Relaxed structures: Pnnm OsSb2(110) on R-3c LaAlO3(10-14)

3 cells of OsSb2(110) on 2 of LaAlO3(10-14), with [001] along [3-2-1-1]; the film is strained by −2.6% and −4.3% in the plane and +1.8% along its normal. The learned potential PET-MAD placed the film on the substrate, for up to three pairs of terminations. DFT then relaxed up to 6 Å on each side of the interface, with the rest of the substrate held and the rest of the film rigid, and the same atoms of each slab alone.

The interface (28 Al, 28 La, 84 O, 30 Os and 60 Sb atoms), relaxed in r2SCAN+rVV10:
230
Lattice="5.3496 7.5583 0 -5.3496 7.5583 0 0 0 56" pbc="T T F"
O 1.676 3.75 7.214
O -1.681 7.53 7.216
O 3.669 7.53 7.216
O 1.676 11.308 7.214
O 0.037 1.844 8.187
La -2.667 5.625 8.163
O -0.035 5.625 8.185
La 2.683 5.625 8.163
La -2.683 9.402 8.164
O 0.037 9.402 8.187
La 2.666 9.402 8.164
O -0.035 13.184 8.185
Al 0.211 3.741 8.305
Al -0.212 7.52 8.306
Al 5.137 7.52 8.306
Al 0.211 11.3 8.305
O -1.443 3.704 9.314
O -3.909 7.483 9.319
O 1.441 7.483 9.319
O -1.443 11.263 9.314
O 1.188 3.781 9.813
O -1.19 7.56 9.815
O 4.159 7.56 9.815
O 1.188 11.339 9.813
La 0.007 1.851 10.918
O -2.597 5.632 10.892
La -0.008 5.63 10.918
O 2.753 5.633 10.892
Al -2.677 7.523 10.898
Al 2.672 7.523 10.898
O -2.752 9.413 10.891
La 0.007 9.409 10.918
O 2.598 9.413 10.891
Al -2.673 11.302 10.897
Al 2.676 11.302 10.897
La -0.008 13.188 10.918
O -1.222 3.674 12.111
O -4.128 7.453 12.112
O 1.222 7.453 12.112
O -1.222 11.232 12.111
O 1.469 3.824 12.379
O -1.47 7.603 12.379
O 3.88 7.603 12.379
O 1.469 11.382 12.379
O 0.15 1.861 13.573
Al 0 3.75 13.573
La -2.675 5.64 13.573
O -0.151 5.64 13.573
La 2.675 5.64 13.573
Al 0 7.529 13.573
La -2.675 9.419 13.573
O 0.15 9.419 13.573
La 2.675 9.419 13.573
Al 0 11.309 13.573
O -0.151 13.198 13.573
Al 0 15.088 13.573
O -1.413 3.647 14.832
O -3.937 7.427 14.832
O 1.413 7.427 14.832
O -1.413 11.206 14.832
O 1.262 3.86 14.983
O -1.262 7.64 14.983
O 4.087 7.64 14.983
O 1.262 11.419 14.983
La 0 1.868 16.242
O -2.524 5.647 16.242
La 0 5.647 16.242
O 2.825 5.647 16.242
Al -2.675 7.537 16.242
Al 2.675 7.537 16.242
O -2.825 9.426 16.242
La 0 9.426 16.242
O 2.524 9.426 16.242
Al -2.675 11.316 16.242
Al 2.675 11.316 16.242
La 0 13.205 16.242
O -1.262 3.655 17.502
O -4.087 7.434 17.502
O 1.262 7.434 17.502
O -1.262 11.213 17.502
O 1.413 3.868 17.652
O -1.413 7.647 17.652
O 3.937 7.647 17.652
O 1.413 11.426 17.652
O 0.15 1.875 18.912
Al 0 3.765 18.912
La -2.675 5.654 18.912
O -0.151 5.654 18.912
La 2.675 5.654 18.912
Al 0 7.544 18.912
La -2.675 9.434 18.912
O 0.15 9.433 18.912
La 2.675 9.434 18.912
Al 0 11.323 18.912
O -0.151 13.213 18.912
Al 0 15.102 18.912
O -1.465 3.686 20.123
O -3.88 7.474 20.1
O 1.465 7.467 20.122
O -1.475 11.253 20.106
O 1.212 3.852 20.401
O -1.223 7.62 20.38
O 4.135 7.622 20.408
O 1.218 11.389 20.39
La 0.008 1.891 21.584
O -2.61 5.66 21.588
La -0.002 5.671 21.564
O 2.76 5.666 21.613
Al 2.665 7.547 21.616
Al -2.698 7.568 21.577
O -2.77 9.45 21.596
O 2.604 9.432 21.625
La 0.003 9.452 21.573
Al -2.664 11.332 21.612
Al 2.679 11.317 21.598
La -0.027 13.218 21.566
O -1.204 3.735 22.719
O -4.207 7.511 22.667
O 1.193 7.506 22.708
O -1.156 11.3 22.665
O -1.5 7.595 23.139
O 1.493 3.824 23.217
O 1.493 11.34 23.195
O 3.837 7.597 23.271
Al 0.103 7.545 24.111
Al -0.133 3.801 24.151
La -2.753 5.732 24.223
O -0.062 5.679 24.218
Al -5.197 7.57 24.205
O 0.044 9.433 24.171
Al -0.161 11.314 24.181
O -0.023 13.214 24.221
O 0.017 1.912 24.25
La 2.733 5.652 24.441
La -2.68 9.439 24.43
La 2.672 9.472 24.4
O -3.736 7.558 25.251
O -1.611 11.309 25.259
O -1.452 3.792 25.4
O 1.429 7.514 25.396
Sb 0.062 7.738 27.031
Sb -1.804 5.063 27.107
Sb 1.144 10.713 27.391
Sb 3.767 6.996 27.791
Sb 2.025 4.423 28.101
Sb 0.095 1.949 28.224
Os -0.038 5.815 28.876
Os -1.914 3.357 29.024
Os 1.667 8.412 28.95
Os -0.864 12.091 29.021
Os -4.608 7.141 29.108
Os -2.838 9.64 29.119
Sb -2.075 7.248 29.774
Sb -0.349 9.727 29.911
Sb 1.5 12.366 29.962
Sb 1.278 6.798 31.029
Sb -0.528 4.298 31.063
Sb 3.017 9.3 31.075
Sb 3.56 5.175 31.398
Sb -0.054 0.151 31.451
Sb 1.734 2.682 31.463
Sb -2.032 7.219 32.694
Sb -0.249 9.738 32.694
Sb 1.534 12.258 32.694
Os -1.345 4.853 33.528
Os 0.438 7.373 33.528
Os -4.02 8.632 33.533
Os 2.221 9.892 33.528
Os -2.237 11.152 33.533
Os -0.453 13.671 33.533
Sb -0.66 2.491 34.368
Sb 1.123 5.011 34.368
Sb 2.906 7.53 34.368
Sb -4.481 7.064 35.626
Sb -2.697 9.584 35.626
Sb -0.914 12.103 35.626
Sb -2.2 5.463 35.963
Sb -0.417 7.982 35.963
Sb 1.366 10.502 35.963
Sb -0.672 2.479 37.222
Sb 1.111 4.998 37.222
Sb 2.895 7.518 37.222
Os 0.015 0.113 38.056
Os 1.798 2.633 38.056
Os -2.66 3.892 38.06
Os 3.581 5.152 38.056
Os -0.876 6.412 38.06
Os 0.907 8.931 38.06
Sb -2.866 7.829 38.895
Sb -1.083 10.348 38.895
Sb 0.7 12.868 38.895
Sb -1.337 4.844 40.153
Sb 0.446 7.363 40.153
Sb 2.229 9.883 40.153
Sb 0.943 3.242 40.491
Sb 2.726 5.762 40.491
Sb 4.51 8.281 40.491
Sb -2.878 7.816 41.749
Sb -1.095 10.336 41.749
Sb 0.688 12.855 41.749
Os 0.484 1.671 42.588
Os 2.267 4.191 42.588
Os -2.191 5.451 42.584
Os 4.05 6.71 42.588
Os -0.408 7.97 42.584
Os 1.375 10.49 42.584
Sb -1.506 3.089 43.423
Sb 0.277 5.608 43.423
Sb 2.06 8.128 43.423
Sb -5.286 7.637 44.708
Sb -3.503 10.156 44.708
Sb -1.72 12.676 44.708
Sb -2.997 6.025 45.111
Sb -1.214 8.544 45.111
Sb 0.569 11.063 45.111
Sb -1.436 3.03 46.177
Sb 0.347 5.549 46.177
Sb 2.13 8.069 46.177
Os 0.965 3.221 47.119
Os 2.748 5.74 47.119
Os 4.531 8.26 47.119
Os -1.611 6.933 47.19
Os 0.172 9.452 47.19
Os 1.955 11.972 47.19
Sb -3.672 8.384 47.971
Sb -1.889 10.903 47.971
Sb -0.106 13.423 47.971
Sb -1.176 4.731 48.812
Sb 0.607 7.25 48.812
Sb 2.39 9.769 48.812

The strained slab of Pnnm OsSb2(110) alone (30 Os and 60 Sb atoms), relaxed in r2SCAN+rVV10:
90
Lattice="5.3496 7.5583 0 -5.3496 7.5583 0 0 0 34.56" pbc="T T F"
Sb -2.36 5.561 6.534
Sb -0.577 8.081 6.534
Sb 1.206 10.6 6.534
Sb 0.106 1.928 7.368
Sb 1.889 4.447 7.368
Sb 3.672 6.966 7.369
Os -1.943 3.369 8.168
Os -0.159 5.888 8.168
Os -4.526 7.081 8.211
Os 1.624 8.408 8.168
Os -2.742 9.6 8.211
Os -0.959 12.12 8.211
Sb -2.123 7.273 9.157
Sb -0.34 9.793 9.157
Sb 1.443 12.312 9.157
Sb -0.566 4.283 10.262
Sb 1.217 6.803 10.262
Sb 3 9.322 10.262
Sb -0.059 0.146 10.634
Sb 1.724 2.665 10.634
Sb 3.507 5.185 10.634
Sb -2.067 7.225 11.916
Sb -0.284 9.745 11.916
Sb 1.499 12.264 11.916
Os -1.381 4.86 12.75
Os 0.403 7.379 12.75
Os -4.055 8.639 12.755
Os 2.186 9.899 12.75
Os -2.272 11.158 12.755
Os -0.489 13.677 12.755
Sb -0.695 2.498 13.59
Sb 1.088 5.017 13.59
Sb 2.871 7.536 13.59
Sb -4.516 7.071 14.848
Sb -2.733 9.59 14.848
Sb -0.95 12.11 14.848
Sb -2.236 5.469 15.185
Sb -0.452 7.989 15.185
Sb 1.331 10.508 15.185
Sb -0.707 2.485 16.444
Sb 1.076 5.005 16.444
Sb 2.859 7.524 16.444
Os -0.02 0.12 17.278
Os 1.763 2.639 17.278
Os -2.695 3.898 17.282
Os 3.546 5.159 17.278
Os -0.912 6.418 17.282
Os 0.871 8.937 17.282
Sb -2.902 7.835 18.117
Sb -1.119 10.355 18.117
Sb 0.665 12.874 18.117
Sb -1.373 4.85 19.375
Sb 0.411 7.369 19.375
Sb 2.194 9.889 19.375
Sb 0.908 3.249 19.713
Sb 2.691 5.768 19.713
Sb 4.474 8.288 19.713
Sb -2.913 7.823 20.971
Sb -1.13 10.342 20.971
Sb 0.653 12.862 20.971
Os 0.448 1.678 21.81
Os 2.232 4.197 21.81
Os -2.227 5.457 21.805
Os 4.015 6.717 21.81
Os -0.443 7.977 21.805
Os 1.34 10.496 21.805
Sb -1.542 3.095 22.645
Sb 0.242 5.615 22.645
Sb 2.025 8.134 22.645
Sb 0.028 0.085 23.93
Sb 1.811 2.604 23.93
Sb 3.594 5.124 23.93
Sb -3.032 6.031 24.333
Sb -1.249 8.551 24.333
Sb 0.534 11.07 24.333
Sb -1.472 3.036 25.399
Sb 0.312 5.556 25.399
Sb 2.095 8.075 25.399
Os 0.929 3.227 26.341
Os 2.712 5.747 26.341
Os 4.496 8.266 26.341
Os -1.647 6.939 26.412
Os 0.137 9.459 26.412
Os 1.92 11.978 26.412
Sb -3.708 8.39 27.193
Sb -1.925 10.91 27.193
Sb -0.141 13.429 27.193
Sb -1.212 4.737 28.034
Sb 0.571 7.256 28.034
Sb 2.355 9.776 28.034

The interface (28 Al, 28 La, 84 O, 30 Os and 60 Sb atoms), relaxed in r2SCAN+rVV10:
230
Lattice="5.3496 7.5583 0 -5.3496 7.5583 0 0 0 56" pbc="T T F"
O -1.698 3.746 7.221
O -3.656 7.523 7.219
O 1.693 7.523 7.219
O -1.698 11.304 7.221
O 0.055 1.879 8.182
La -2.665 5.663 8.186
O -0.053 5.656 8.184
La 2.684 5.663 8.186
La -2.685 9.445 8.186
O 0.055 9.438 8.182
La 2.665 9.445 8.186
O -0.053 13.215 8.184
Al -0.221 3.759 8.306
Al -5.129 7.539 8.306
Al 0.22 7.539 8.306
Al -0.221 11.318 8.306
O 1.417 3.813 9.369
O -1.42 7.592 9.364
O 3.93 7.592 9.364
O 1.417 11.371 9.369
O -1.21 3.696 9.796
O -4.142 7.476 9.795
O 1.208 7.476 9.795
O -1.21 11.254 9.796
La 0.002 1.863 10.934
O -2.57 5.645 10.911
La -0.003 5.641 10.935
O 2.78 5.645 10.911
Al -2.69 7.532 10.917
Al 2.66 7.532 10.917
O -2.779 9.423 10.912
La 0.002 9.421 10.934
O 2.571 9.423 10.912
Al -2.66 11.311 10.918
Al 2.689 11.311 10.918
La -0.003 13.2 10.935
O 1.296 3.838 12.21
O -1.294 7.617 12.208
O 4.055 7.617 12.208
O 1.296 11.396 12.21
O -1.391 3.661 12.318
O -3.958 7.439 12.319
O 1.392 7.439 12.319
O -1.391 11.219 12.318
O 0.15 1.861 13.593
Al 0 3.75 13.593
La -2.675 5.64 13.593
O -0.151 5.64 13.593
La 2.675 5.64 13.593
Al 0 7.529 13.593
La -2.675 9.419 13.593
O 0.15 9.419 13.593
La 2.675 9.419 13.593
Al 0 11.309 13.593
O -0.151 13.198 13.593
Al 0 15.088 13.593
O -1.413 3.647 14.852
O -3.937 7.427 14.852
O 1.413 7.427 14.852
O -1.413 11.206 14.852
O 1.262 3.86 15.003
O -1.262 7.64 15.003
O 4.087 7.64 15.003
O 1.262 11.419 15.003
La 0 1.868 16.262
O -2.524 5.647 16.262
La 0 5.647 16.262
O 2.825 5.647 16.262
Al -2.675 7.537 16.262
Al 2.675 7.537 16.262
O -2.825 9.426 16.262
La 0 9.426 16.262
O 2.524 9.426 16.262
Al -2.675 11.316 16.262
Al 2.675 11.316 16.262
La 0 13.205 16.262
O -1.262 3.655 17.522
O -4.087 7.434 17.522
O 1.262 7.434 17.522
O -1.262 11.213 17.522
O 1.413 3.868 17.672
O -1.413 7.647 17.672
O 3.937 7.647 17.672
O 1.413 11.426 17.672
O 0.15 1.875 18.932
Al 0 3.765 18.932
La -2.675 5.654 18.932
O -0.151 5.654 18.932
La 2.675 5.654 18.932
Al 0 7.544 18.932
La -2.675 9.434 18.932
O 0.15 9.433 18.932
La 2.675 9.434 18.932
Al 0 11.323 18.932
O -0.151 13.213 18.932
Al 0 15.102 18.932
O 1.376 3.867 20.233
O -1.391 7.628 20.208
O 3.975 7.631 20.233
O 1.39 11.427 20.2
O -1.297 3.677 20.326
O 1.304 7.444 20.322
O -4.061 7.451 20.338
O -1.299 11.24 20.334
La 0.011 1.869 21.611
Al 2.643 3.734 21.619
O -2.583 5.651 21.624
La -0.039 5.653 21.599
Al -2.654 7.541 21.632
Al 2.702 7.556 21.609
O -2.799 9.421 21.594
La -0.016 9.423 21.59
O 2.567 9.43 21.602
Al 2.644 11.329 21.608
La 0.026 13.216 21.593
O 2.789 5.645 21.653
O -1.199 7.622 22.723
O 1.175 11.35 22.71
O 1.226 3.802 22.796
O 4.131 7.612 22.802
O -1.455 3.68 23.149
O -3.887 7.481 23.215
O 1.444 7.497 23.156
O -1.48 11.225 23.202
Al 0.124 3.754 24.203
O -0.088 5.644 24.181
La 2.696 5.64 24.188
Al -0.19 7.543 24.198
Al 0.161 11.31 24.187
O -0.103 13.182 24.244
O 0.086 1.862 24.329
Al 5.213 7.536 24.257
O 0.037 9.417 24.264
La 2.611 9.48 24.3
La -2.692 5.651 24.524
La -2.677 9.378 24.5
O -1.596 7.553 25.317
O 1.578 11.319 25.279
O 1.521 3.932 25.435
O 3.739 7.491 25.371
Sb 0.789 5.124 27.098
Sb 2.634 7.805 27.139
Sb -1.427 3.108 27.416
Sb -4.264 7.041 27.748
Sb -2.543 9.54 28.085
Sb -0.644 12.029 28.196
Os 2.633 5.835 28.879
Os 0.796 3.38 29.031
Os 4.377 8.409 28.969
Os 1.817 12.111 28.977
Os -1.913 7.165 29.094
Os -0.131 9.645 29.121
Sb 0.601 7.261 29.812
Sb -1.161 4.829 29.941
Sb 2.352 9.753 29.905
Sb 3.968 6.813 31.035
Sb 0.373 1.762 31.07
Sb 2.166 4.302 31.062
Sb -2.705 7.726 31.436
Sb 0.907 12.75 31.393
Sb -0.918 10.248 31.456
Sb -1.118 4.711 32.69
Sb 0.665 7.231 32.69
Sb 2.448 9.75 32.69
Os -0.431 2.345 33.524
Os 1.352 4.865 33.524
Os -3.106 6.124 33.529
Os 3.135 7.384 33.524
Os -1.323 8.644 33.529
Os 0.46 11.163 33.529
Sb -5.096 7.542 34.364
Sb -3.313 10.061 34.364
Sb -1.53 12.581 34.364
Sb -1.784 7.076 35.622
Sb 0 9.595 35.622
Sb 1.783 12.115 35.622
Sb -1.286 2.955 35.959
Sb 0.497 5.475 35.959
Sb 2.28 7.994 35.959
Sb -5.108 7.529 37.218
Sb -3.324 10.049 37.218
Sb -1.541 12.568 37.218
Os 0.037 3.904 38.056
Os 1.821 6.423 38.056
Os -2.638 7.683 38.052
Os 3.604 8.943 38.056
Os -0.854 10.203 38.052
Os 0.929 12.722 38.052
Sb -1.953 5.321 38.891
Sb -0.169 7.841 38.891
Sb 1.614 10.36 38.891
Sb -0.423 2.336 40.149
Sb 1.36 4.855 40.149
Sb 3.143 7.375 40.149
Sb -3.493 8.293 40.487
Sb -1.709 10.812 40.487
Sb 0.074 13.332 40.487
Sb -1.964 5.309 41.745
Sb -0.181 7.828 41.745
Sb 1.602 10.348 41.745
Os -1.277 2.943 42.58
Os 0.506 5.463 42.58
Os -3.952 6.722 42.584
Os 2.289 7.982 42.58
Os -2.169 9.241 42.584
Os -0.386 11.761 42.584
Sb 1.191 3.1 43.419
Sb 2.974 5.62 43.419
Sb 4.757 8.139 43.419
Sb -2.589 7.649 44.704
Sb -0.806 10.168 44.704
Sb 0.977 12.687 44.704
Sb -2.083 3.517 45.107
Sb -0.3 6.036 45.107
Sb 1.483 8.556 45.107
Sb 1.261 3.042 46.173
Sb 3.044 5.561 46.173
Sb 4.827 8.08 46.173
Os -3.471 8.271 47.115
Os -1.688 10.791 47.115
Os 0.095 13.31 47.115
Os -0.697 4.425 47.186
Os 1.086 6.945 47.186
Os 2.869 9.464 47.186
Sb -2.759 5.876 47.967
Sb -0.975 8.396 47.967
Sb 0.808 10.915 47.967
Sb -0.263 2.223 48.808
Sb 1.521 4.742 48.808
Sb 3.304 7.262 48.808

The interface (28 Al, 28 La, 84 O, 30 Os and 60 Sb atoms), relaxed in r2SCAN+rVV10:
230
Lattice="5.3496 7.5583 0 -5.3496 7.5583 0 0 0 56" pbc="T T F"
O -1.018 3.742 7.306
O -1.034 7.544 7.349
O 4.316 7.544 7.349
O -1.018 11.3 7.306
O -2.865 9.429 8.214
O 2.484 9.429 8.214
La -0.058 1.87 8.307
O -2.747 5.635 8.273
La -0.081 5.641 8.271
O 2.603 5.635 8.273
La -0.058 9.429 8.307
La -0.081 13.2 8.271
Al -2.509 3.738 8.396
Al -2.529 7.549 8.418
Al 2.821 7.549 8.418
Al -2.509 11.296 8.396
O -4.1 7.492 9.495
O 1.249 7.492 9.495
O 1.307 3.794 9.572
O 1.307 11.352 9.572
O -1.415 3.668 9.822
O -1.415 11.227 9.822
O -1.477 7.611 9.889
O 3.873 7.611 9.889
O 0.126 1.863 11.031
Al -0.006 3.751 11.012
La -2.703 5.626 11.01
O -0.09 5.645 10.993
La 2.647 5.626 11.01
Al 0.007 7.535 11.011
O 0.126 9.421 11.031
Al -0.006 11.309 11.012
O -0.09 13.204 10.993
Al 0.007 15.094 11.011
La -2.703 9.438 11.057
La 2.646 9.438 11.057
O -3.915 7.44 12.253
O 1.434 7.44 12.253
O -1.338 3.67 12.367
O 1.331 3.849 12.356
O -1.338 11.229 12.367
O 1.331 11.407 12.356
O -1.226 7.619 12.474
O 4.123 7.619 12.474
La 0 1.868 13.687
O -2.524 5.647 13.687
La 0 5.647 13.687
O 2.825 5.647 13.687
Al -2.675 7.537 13.687
Al 2.675 7.537 13.687
O -2.825 9.426 13.687
La 0 9.426 13.687
O 2.524 9.426 13.687
Al -2.675 11.316 13.687
Al 2.675 11.316 13.687
La 0 13.205 13.687
O -1.262 3.655 14.947
O -4.087 7.434 14.947
O 1.262 7.434 14.947
O -1.262 11.213 14.947
O 1.413 3.868 15.097
O -1.413 7.647 15.097
O 3.937 7.647 15.097
O 1.413 11.426 15.097
O 0.15 1.875 16.357
Al 0 3.765 16.357
La -2.675 5.654 16.357
O -0.151 5.654 16.357
La 2.675 5.654 16.357
Al 0 7.544 16.357
La -2.675 9.434 16.357
O 0.15 9.433 16.357
La 2.675 9.434 16.357
Al 0 11.323 16.357
O -0.151 13.213 16.357
Al 0 15.102 16.357
O -1.413 3.662 17.616
O -3.937 7.441 17.616
O 1.413 7.441 17.616
O -1.413 11.22 17.616
O 1.262 3.875 17.767
O -1.262 7.654 17.767
O 4.087 7.654 17.767
O 1.262 11.433 17.767
La 0 1.882 19.026
O -2.524 5.662 19.026
La 0 5.662 19.026
O 2.825 5.662 19.026
Al -2.675 7.551 19.026
Al 2.675 7.551 19.026
O -2.825 9.441 19.026
La 0 9.441 19.026
O 2.524 9.441 19.026
Al -2.675 11.33 19.026
Al 2.675 11.33 19.026
La 0 13.22 19.026
O -1.203 3.681 20.218
O -1.213 11.236 20.224
O -4.057 7.467 20.322
O 1.282 7.458 20.34
O -1.397 7.644 20.445
O 3.961 7.657 20.399
O 1.449 3.879 20.493
O 1.453 11.421 20.487
O 0.147 1.893 21.702
Al -0.023 3.777 21.694
La -2.699 5.696 21.744
O -0.121 5.664 21.746
La 2.64 5.693 21.681
Al -5.348 7.559 21.689
La -2.68 9.416 21.693
La 2.629 9.441 21.657
O 0.115 9.458 21.718
Al -0.012 11.34 21.692
O -0.114 13.23 21.671
Al -0.019 7.566 21.757
O -1.535 3.661 22.776
O -1.522 11.292 22.793
O 4.033 7.644 22.994
O -3.985 7.494 23.072
O 1.333 7.493 23.082
O -1.301 7.68 23.127
O 1.169 11.45 23.247
O 1.19 3.832 23.268
Al 2.753 7.603 24.241
Al -2.564 3.76 24.296
O -2.564 5.663 24.319
Al -2.567 11.352 24.277
La 0.039 1.887 24.35
O 2.637 5.709 24.352
Al -2.584 7.555 24.444
O 2.406 9.449 24.359
O -2.808 9.467 24.422
La -0.136 13.199 24.378
La -0.057 5.632 24.477
La -0.062 9.518 24.5
O -1.026 3.676 25.276
O -1.123 11.35 25.346
O 4.004 7.751 25.558
O -0.996 7.571 25.765
Sb -4.206 6.953 26.816
Sb 1.813 11.468 27.226
Sb 3.585 8.675 27.384
Sb 0.794 4.873 27.864
Sb -0.908 7.474 27.905
Sb -2.779 9.986 28.102
Os 0.536 0.993 28.841
Os -1.283 3.471 28.894
Os -2.904 6.043 28.878
Os 1.583 7.34 28.873
Os -0.289 9.911 28.854
Os 3.186 4.767 29.039
Sb 3.98 7.083 29.843
Sb 0.359 12.264 29.758
Sb 2.095 9.681 29.861
Sb 0.11 2.569 30.939
Sb -3.418 7.617 30.941
Sb -1.61 5.088 30.953
Sb 0.657 6.713 31.29
Sb -1.137 9.235 31.304
Sb 2.38 4.167 31.361
Sb 3.984 7.193 32.593
Sb 2.201 9.712 32.593
Sb 0.418 12.231 32.593
Os -0.678 2 33.427
Os -2.461 4.519 33.427
Os 1.997 5.779 33.431
Os -4.245 7.039 33.427
Os 0.213 8.299 33.431
Os -1.57 10.818 33.431
Sb 0.007 4.362 34.266
Sb -1.776 6.881 34.266
Sb -3.56 9.401 34.266
Sb 3.319 4.828 35.524
Sb 1.536 7.347 35.524
Sb -0.247 9.867 35.524
Sb 3.816 8.949 35.862
Sb 2.033 11.468 35.862
Sb 0.25 13.987 35.862
Sb -0.005 4.374 37.12
Sb -1.788 6.894 37.12
Sb -3.571 9.413 37.12
Os -0.21 0.442 37.959
Os -1.993 2.961 37.959
Os 2.465 4.221 37.955
Os -3.776 5.48 37.959
Os 0.682 6.74 37.955
Os -1.101 9.259 37.955
Sb 3.15 6.583 38.794
Sb 1.367 9.102 38.794
Sb -0.416 11.621 38.794
Sb -0.67 2.01 40.052
Sb -2.453 4.529 40.052
Sb -4.237 7.048 40.052
Sb 1.61 3.611 40.39
Sb -0.173 6.13 40.39
Sb -1.956 8.65 40.39
Sb 3.139 6.595 41.648
Sb 1.355 9.114 41.648
Sb -0.428 11.634 41.648
Os 1.151 5.182 42.487
Os -0.633 7.701 42.487
Os 3.825 8.961 42.482
Os -2.416 10.22 42.487
Os 2.042 11.48 42.482
Os 0.259 13.999 42.482
Sb -0.839 3.764 43.322
Sb -2.622 6.284 43.322
Sb -4.406 8.803 43.322
Sb 2.513 4.255 44.607
Sb 0.73 6.775 44.607
Sb -1.053 9.294 44.607
Sb 3.02 8.387 45.01
Sb 1.236 10.906 45.01
Sb -0.547 13.426 45.01
Sb -0.769 3.823 46.076
Sb -2.553 6.343 46.076
Sb -4.336 8.862 46.076
Os 1.632 3.632 47.018
Os -0.152 6.152 47.018
Os -1.935 8.671 47.018
Os 4.405 7.479 47.089
Os 2.622 9.998 47.089
Os 0.839 12.517 47.089
Sb 2.344 6.027 47.87
Sb 0.561 8.547 47.87
Sb -1.222 11.066 47.87
Sb -0.509 2.123 48.71
Sb -2.293 4.642 48.71
Sb -4.076 7.161 48.71
